Relaxed crystal structures

Ag2CdSiTe4 (I-42m), relaxed in r2SCAN:
{"group": "I-42m", "cell": {"a": 6.306, "c": 12.685}, "sites": [["Ag", "4d", 0, 0.5, 0.25], ["Cd", "2a", 0, 0, 0], ["Si", "2b", 0, 0, 0.5], ["Te", "8i", 0.2272, 0.2272, 0.3789]]}

Rb2SiTe5 (I4/mcm), relaxed in r2SCAN:
{"group": "I4/mcm", "cell": {"a": 8.775, "c": 15.48}, "sites": [["Rb", "4a", 0, 0, 0.25], ["Rb", "4c", 0, 0, 0], ["Si", "4b", 0, 0.5, 0.25], ["Te", "4d", 0, 0.5, 0], ["Te", "16l", 0.1616, 0.6616, 0.1484]]}

K2SiTe5 (I4/mcm), relaxed in r2SCAN:
{"group": "I4/mcm", "cell": {"a": 8.514, "c": 15.38}, "sites": [["K", "4a", 0, 0, 0.25], ["K", "4c", 0, 0, 0], ["Si", "4b", 0, 0.5, 0.25], ["Te", "4d", 0, 0.5, 0], ["Te", "16l", 0.1675, 0.6675, 0.1484]]}

Ag2CdSiTe4 (I-4), relaxed in r2SCAN:
{"group": "I-4", "cell": {"a": 6.405, "c": 12.317}, "sites": [["Ag", "2a", 0, 0, 0], ["Ag", "2c", 0, 0.5, 0.25], ["Cd", "2b", 0, 0, 0.5], ["Si", "2d", 0, 0.5, 0.75], ["Te", "8g", 0.2347, 0.273, 0.633]]}

Cu2HgSiTe2Se2 (C2), relaxed in r2SCAN:
{"group": "C2", "cell": {"a": 12.727, "b": 5.962, "c": 5.933, "beta": 116.68}, "sites": [["Cu", "4c", 0.2498, 0, 0.2765], ["Hg", "2a", 0, 0.5086, 0], ["Si", "2b", 0, 0.0341, 0.5], ["Te", "4c", 0.1388, 0.7863, 0.8596], ["Se", "4c", 0.1295, 0.2363, 0.4014]]}
